Relaxed structures from a DFT study of the gas-phase reaction CH3CH2SH + Si(O)(OSiH3)3 → CH3CHSH + Si(OH)(OSiH3)3; second reactant: a molecular model of a non-bridging oxygen, surface modeled: silica

They can include metastable forms and fragments. Learned potentials proposed many of the starting structures.

A free molecule (2 C, 5 H and 1 S atoms, doublet), relaxed in ωB97X-D3(BJ):
8
pbc="F F F"
C 0.385 0.76 0.121
H 1.452 0.513 0.292
H 0.35 1.725 -0.408
H -0.073 0.903 1.115
C -0.321 -0.298 -0.659
H -0.363 -0.263 -1.751
S -0.712 -1.843 -0.004
H -0.719 -1.497 1.295

The products' complex (2 C, 15 H, 4 O, 1 S and 4 Si atoms, doublet), relaxed in ωB97X-D3(BJ):
26
pbc="F F F"
C -2.758 1.222 -1.054
H -2.342 1.08 -0.043
H -3.859 1.137 -0.971
H -2.526 2.248 -1.377
C -2.2 0.221 -2.016
H -2.247 0.411 -3.093
H -0.132 0.705 -1.655
S -2.069 -1.454 -1.635
H -1.997 -1.33 -0.298
O 0.661 0.902 -1.13
Si 1.045 -0.151 0.048
O -0.188 -0.347 1.105
Si -0.503 0.34 2.567
H -0.145 1.782 2.551
H -1.959 0.194 2.817
H 0.258 -0.348 3.638
O 1.434 -1.605 -0.534
Si 0.986 -3.179 -0.575
H 0.756 -3.593 -1.98
H 2.076 -4 0.009
H -0.255 -3.391 0.216
O 2.304 0.494 0.839
Si 3.207 1.861 0.669
H 3.866 1.888 -0.66
H 4.236 1.846 1.737
H 2.351 3.064 0.825

The reactants' complex (2 C, 15 H, 4 O, 1 S and 4 Si atoms, doublet), relaxed in ωB97X-D3(BJ):
26
pbc="F F F"
C 3.094 0.582 -0.238
H 3.938 0.74 -0.927
H 3.505 0.299 0.744
H 2.489 -0.254 -0.617
C 2.261 1.853 -0.148
H 2.856 2.706 0.211
H 1.804 2.105 -1.114
S 0.909 1.602 1.018
H 0.233 2.738 0.801
O -0.362 0.884 -0.673
Si -0.83 -0.605 -0.246
O -1.709 -1.224 -1.468
Si -2.171 -0.626 -2.925
H -2.963 -1.677 -3.611
H -0.988 -0.284 -3.757
H -3.013 0.586 -2.754
O 0.416 -1.614 0.067
Si 0.904 -2.409 1.415
H 2.186 -3.086 1.095
H 1.135 -1.451 2.529
H -0.098 -3.418 1.84
O -1.734 -0.603 1.124
Si -2.737 0.529 1.754
H -3.724 0.989 0.744
H -1.956 1.707 2.224
H -3.444 -0.068 2.913

The products' complex (2 C, 15 H, 4 O, 1 S and 4 Si atoms, doublet), relaxed in ωB97X-D3(BJ):
26
pbc="F F F"
C 1.487 1.688 -2.235
H 0.448 1.323 -2.251
H 1.491 2.693 -1.786
H 1.816 1.791 -3.287
C 2.377 0.759 -1.472
H 3.346 1.111 -1.103
H 1.264 0.814 0.364
S 2.324 -0.951 -1.675
H 1.034 -1.052 -2.043
O 0.501 0.74 0.961
Si -0.532 -0.489 0.689
O 0.141 -1.934 0.954
Si 1.537 -2.609 1.489
H 2.014 -3.594 0.488
H 1.263 -3.308 2.77
H 2.574 -1.57 1.711
O -1.792 -0.255 1.683
Si -2.185 0.863 2.825
H -1.177 0.865 3.915
H -2.263 2.215 2.218
H -3.511 0.488 3.373
O -1.08 -0.487 -0.849
Si -2.465 0.092 -1.521
H -2.198 0.304 -2.966
H -2.845 1.384 -0.894
H -3.57 -0.883 -1.356

The reactants' complex (2 C, 15 H, 4 O, 1 S and 4 Si atoms, doublet), relaxed in ωB97X-D3(BJ):
26
pbc="F F F"
C -1.351 -2.874 -1.14
H -1.718 -2.024 -0.547
H -2.204 -3.324 -1.671
H -0.942 -3.63 -0.451
C -0.304 -2.414 -2.147
H 0.072 -3.25 -2.756
H -0.697 -1.626 -2.803
S 1.097 -1.706 -1.26
H 1.759 -1.18 -2.299
O 0.061 0.271 -1.324
Si 0.057 0.736 0.221
O 1.561 0.857 0.865
Si 2.384 2.119 1.516
H 2.435 3.259 0.564
H 3.765 1.657 1.803
H 1.743 2.57 2.778
O -0.647 2.206 0.325
Si -1.225 3.255 -0.799
H -0.155 3.647 -1.752
H -2.354 2.652 -1.552
H -1.705 4.461 -0.079
O -0.756 -0.306 1.184
Si -0.311 -1.139 2.524
H 0.695 -2.178 2.177
H -1.522 -1.805 3.066
H 0.262 -0.237 3.555
